Relaxed structures: Zn0.3125Cd0.6875Se/Zn0.25Mg0.75Se0.75Te0.25 on Zn0.375Cd0.625Se(001)

Each layer is strained to the substrate's lattice, and an alloy is one quasirandom cell.

Bulk Zn0.25Mg0.75Se0.75Te0.25, strained in its (001) plane (12 Mg, 12 Se, 4 Te and 4 Zn atoms), relaxed in r2SCAN+rVV10:
32
Lattice="8.4004 0 0 0 8.4004 0 0 0 12.0769" pbc="T T T"
Mg 4.306 8.371 0.531
Mg 8.29 8.371 0.586
Mg 4.224 4.223 0.693
Mg 8.377 4.231 0.745
Se 2.139 4.203 2.192
Se 6.265 4.208 2.218
Te 2.122 8.391 2.185
Se 6.274 8.394 2.181
Mg 6.208 2.099 3.691
Mg 6.19 6.306 3.683
Mg 2.239 2.207 3.806
Mg 2.238 6.19 3.804
Te 8.378 6.212 5.332
Se 4.261 2.065 5.396
Te 8.385 2.185 5.383
Se 4.254 6.33 5.366
Zn 4.263 8.377 6.773
Mg 4.222 4.224 6.863
Zn 8.394 4.231 7.025
Mg 8.26 8.371 6.959
Se 2.079 4.257 8.362
Se 6.327 4.253 8.36
Se 6.169 8.327 8.391
Te 2.187 8.367 8.384
Mg 6.297 2.114 9.775
Zn 6.278 6.26 9.779
Mg 2.099 2.237 9.937
Zn 2.099 6.215 9.859
Se 4.224 6.235 11.182
Se 8.361 6.256 11.183
Se 8.349 2.143 11.312
Se 4.25 2.152 11.293

A superlattice of the two layers (15 Cd, 20 Mg, 41 Se, 7 Te and 13 Zn atoms), relaxed in r2SCAN:
96
Lattice="8.4004 0 0 0 8.4004 0 0 0 36.1223" pbc="T T T"
Zn 4.24 0.043 0.644
Cd 4.267 4.185 0.658
Zn 8.383 0.034 0.798
Zn 8.343 4.175 0.837
Se 2.156 0.011 2
Se 6.268 0.107 2.134
Se 2.043 4.199 2.095
Se 6.363 4.104 2.272
Cd 2.123 2.076 3.638
Zn 6.302 2.069 3.646
Cd 2.119 6.333 3.623
Cd 6.296 6.347 3.688
Se 4.315 2.095 5.11
Se 8.307 2.08 5.082
Se 0.037 6.297 5.23
Se 4.177 6.298 5.259
Cd 0.022 0.041 6.741
Cd 0.022 4.137 6.747
Cd 4.179 0.048 6.775
Cd 4.184 4.144 6.779
Se 6.313 4.196 8.326
Se 6.318 8.398 8.298
Se 2.081 0.114 8.386
Se 2.093 4.069 8.415
Zn 2.076 2.073 9.866
Cd 6.332 2.081 9.886
Cd 2.072 6.306 9.859
Cd 6.338 6.312 9.881
Se 4.09 1.99 11.28
Se 0.118 2.094 11.373
Se 4.207 6.414 11.416
Se 0.002 6.294 11.514
Zn 0.012 0.041 12.766
Zn 4.197 0.049 12.774
Zn 0.025 4.148 12.765
Cd 4.192 4.158 12.776
Se 2.099 0.009 14.098
Se 6.314 0.123 14.119
Se 6.426 4.062 14.185
Se 1.987 4.192 14.207
Zn 6.346 2.083 15.632
Cd 6.348 6.301 15.584
Cd 2.066 2.063 15.746
Cd 2.061 6.338 15.72
Se 4.352 2.111 17.088
Se 8.255 2.1 17.201
Se 4.248 6.275 17.191
Se 8.358 6.276 17.307
Mg 4.349 0.021 18.557
Mg 4.232 4.162 18.628
Mg 8.261 0.015 18.674
Mg 8.38 4.159 18.757
Te 2.147 0.038 20.172
Se 6.26 0.012 20.246
Se 2.164 4.165 20.161
Se 6.246 4.174 20.199
Mg 6.187 2.113 21.721
Mg 2.251 6.195 21.729
Mg 6.184 6.277 21.658
Mg 2.245 2.21 21.826
Te 8.394 6.22 23.27
Se 4.243 6.325 23.325
Se 4.252 2.076 23.407
Te 8.383 2.187 23.369
Zn 4.261 8.366 24.745
Mg 4.213 4.239 24.84
Mg 8.26 8.36 24.919
Zn 8.395 4.251 24.973
Se 2.075 4.265 26.319
Se 6.326 4.265 26.31
Te 2.183 8.365 26.346
Se 6.173 8.34 26.353
Mg 6.283 2.134 27.732
Zn 6.277 6.267 27.728
Zn 2.106 6.215 27.819
Mg 2.097 2.243 27.878
Se 4.227 6.231 29.141
Se 8.361 6.256 29.123
Se 8.346 2.157 29.25
Se 4.238 2.168 29.256
Mg 4.287 8.371 30.549
Mg 8.289 8.374 30.574
Mg 4.22 4.233 30.747
Mg 8.375 4.242 30.757
Se 6.278 8.38 32.146
Se 2.116 4.23 32.226
Te 2.098 8.367 32.176
Se 6.281 4.227 32.254
Mg 6.218 2.066 33.644
Mg 6.206 6.343 33.701
Mg 2.196 2.188 33.765
Mg 2.186 6.211 33.855
Se 4.244 2.006 35.262
Se 4.249 6.415 35.336
Te 8.37 2.118 35.36
Te 8.341 6.29 35.436
